Relaxed structures from a DFT study of Al on Hf's site next to Al on Zr's site in HfZrO4 (Pc); polar orthorhombic phase, Hf and Zr in alternate (001) planes

They can include metastable forms, forms that only their symmetry keeps from distorting, and reference structures, such as a clean host or a free molecule. Many lattices were held, and may come from another functional. Learned potentials proposed many of the starting structures, and made any amorphous part.

A supercell with the defect (2 Al, 23 Hf, 96 O and 23 Zr atoms, charge -2), relaxed in r2SCAN:
144
Lattice="-5.2731 -10.1022 5.0861 -5.25 5.0511 -10.1482 5.2808 -5.0511 -10.1641" pbc="T T T"
Zr -0.123 -1.05 -17.901
O -1.496 0.275 -16.716
O -1.4 -4.849 -16.483
O -0.724 -2.144 -15.988
Hf 0.163 -3.823 -15.259
Hf -2.437 -1.108 -15.335
Hf -2.437 -6.222 -15.225
Al -4.851 -8.85 -15.101
O -1.191 0.192 -14.055
O -3.783 -5.233 -13.956
O -1.165 -4.848 -13.963
O -3.809 -0.197 -13.974
O -4.512 -7.954 -13.458
O 0.69 -2.857 -13.47
O -1.94 -2.16 -13.465
O -1.892 -7.215 -13.444
O -4.565 -2.9 -13.419
Zr -2.712 -8.903 -12.674
Zr -0.133 -6.22 -12.679
Zr -2.757 -3.856 -12.69
Zr 2.471 -3.871 -12.716
Zr -0.152 -1.177 -12.721
Zr -2.795 1.188 -12.715
Zr -5.397 -6.352 -12.635
O 3.643 -5.083 -11.642
O -1.423 0.18 -11.454
O -4.042 -10.276 -11.419
O -1.39 -9.932 -11.376
O -4.048 -5.248 -11.396
O -1.436 -4.874 -11.391
O -4.043 -0.171 -11.405
O 1.135 -5.228 -11.343
O -3.365 -7.88 -10.899
O -0.744 -7.291 -10.9
O -3.365 -2.84 -10.888
O 1.892 -2.847 -10.927
O -5.984 -2.219 -10.856
O -0.715 -2.207 -10.892
O -3.354 2.232 -10.91
O -5.962 -7.225 -10.791
Hf -5.074 -8.931 -10.177
Hf -2.443 -1.175 -10.175
Hf -2.434 -11.284 -10.142
Hf 0.201 -8.934 -10.138
Hf -2.433 -6.239 -10.138
Hf 2.828 -6.147 -10.125
Hf -5.087 -3.902 -10.148
Hf 0.223 -3.851 -10.083
Hf -5.085 1.19 -10.15
O 4.408 -4.966 -9.28
O -3.809 -10.284 -8.902
O -3.793 -5.231 -8.871
O -1.131 -4.905 -8.868
O -3.801 -0.187 -8.883
O -6.431 0.184 -8.872
O -1.178 0.176 -8.926
O -1.155 -9.938 -8.829
O 1.637 -5.06 -8.806
O -6.436 -4.87 -8.849
O -1.916 -12.29 -8.356
O -4.542 -7.941 -8.358
O 0.749 -7.865 -8.398
O 3.384 -7.213 -8.376
O -4.55 -2.876 -8.354
O -1.905 -2.202 -8.397
O -4.527 2.227 -8.396
O -1.912 -7.254 -8.343
O -7.187 -7.225 -8.325
O 0.748 -2.864 -8.289
O -7.198 -2.175 -8.312
Zr -2.753 -8.961 -7.574
Zr 2.506 -8.881 -7.62
Zr -5.399 -6.259 -7.601
Zr -0.105 -6.229 -7.579
Zr -2.771 -3.859 -7.601
Zr -5.403 -1.194 -7.603
Zr -0.134 -1.18 -7.636
Zr -2.786 1.206 -7.627
Zr -0.143 -11.367 -7.523
Zr -8.077 -3.867 -7.546
Al 2.304 -3.754 -7.449
O -4.084 -10.27 -6.365
O -1.41 0.192 -6.376
O 1.22 -10.274 -6.319
O -4.047 -5.237 -6.309
O 1.199 -5.168 -6.334
O -9.415 -5.124 -6.258
O -6.69 -4.877 -6.299
O -1.425 -4.875 -6.314
O -4.058 -0.155 -6.331
O -1.424 -10.033 -6.249
O -0.739 -2.199 -5.852
O -3.343 -7.904 -5.801
O 1.877 -7.865 -5.833
O -5.974 -7.264 -5.795
O -0.727 -7.29 -5.82
O 1.914 -2.851 -5.817
O -3.368 -2.827 -5.835
O -5.983 -2.202 -5.794
O -3.353 2.207 -5.799
O -0.668 -12.507 -5.748
O -8.63 -2.842 -5.748
Hf -5.069 -8.947 -5.093
Hf -7.722 -6.221 -5.056
Hf -2.447 -6.232 -5.062
Hf -5.07 -3.867 -5.054
Hf 0.161 -3.844 -5.062
Hf -2.448 -1.152 -5.094
Hf 0.172 -8.961 -5.044
Hf -2.365 -11.478 -4.945
O -1.182 0.189 -3.881
O -3.794 -10.316 -3.826
O -1.152 -10.027 -3.752
O -8.946 -5.185 -3.776
O -3.78 -5.226 -3.782
O -6.386 -4.875 -3.778
O -1.168 -4.904 -3.799
O -3.834 -0.191 -3.803
O -1.907 -2.222 -3.384
O -4.541 -7.946 -3.283
O -1.907 -7.281 -3.301
O -7.16 -7.234 -3.278
O -4.55 -2.863 -3.272
O 0.706 -2.859 -3.297
O -1.958 -12.453 -3.157
Zr -2.764 -8.956 -2.54
Zr -5.378 -6.254 -2.523
Zr -0.143 -6.253 -2.527
Zr -2.754 -3.82 -2.495
Zr -0.17 -1.14 -2.494
O -4.05 -10.294 -1.249
O -1.435 -9.927 -1.219
O -4.051 -5.239 -1.223
O -1.431 -4.914 -1.246
O -3.359 -7.895 -0.751
O -0.768 -2.293 -0.813
O -5.997 -7.267 -0.728
O -3.376 -2.827 -0.729
Hf -2.474 -11.291 0.022
Hf -5.084 -8.931 -0.01
Hf -2.47 -6.238 0.026
O -3.824 -10.283 1.296
O -3.81 -5.21 1.296
O -4.554 -7.91 1.763
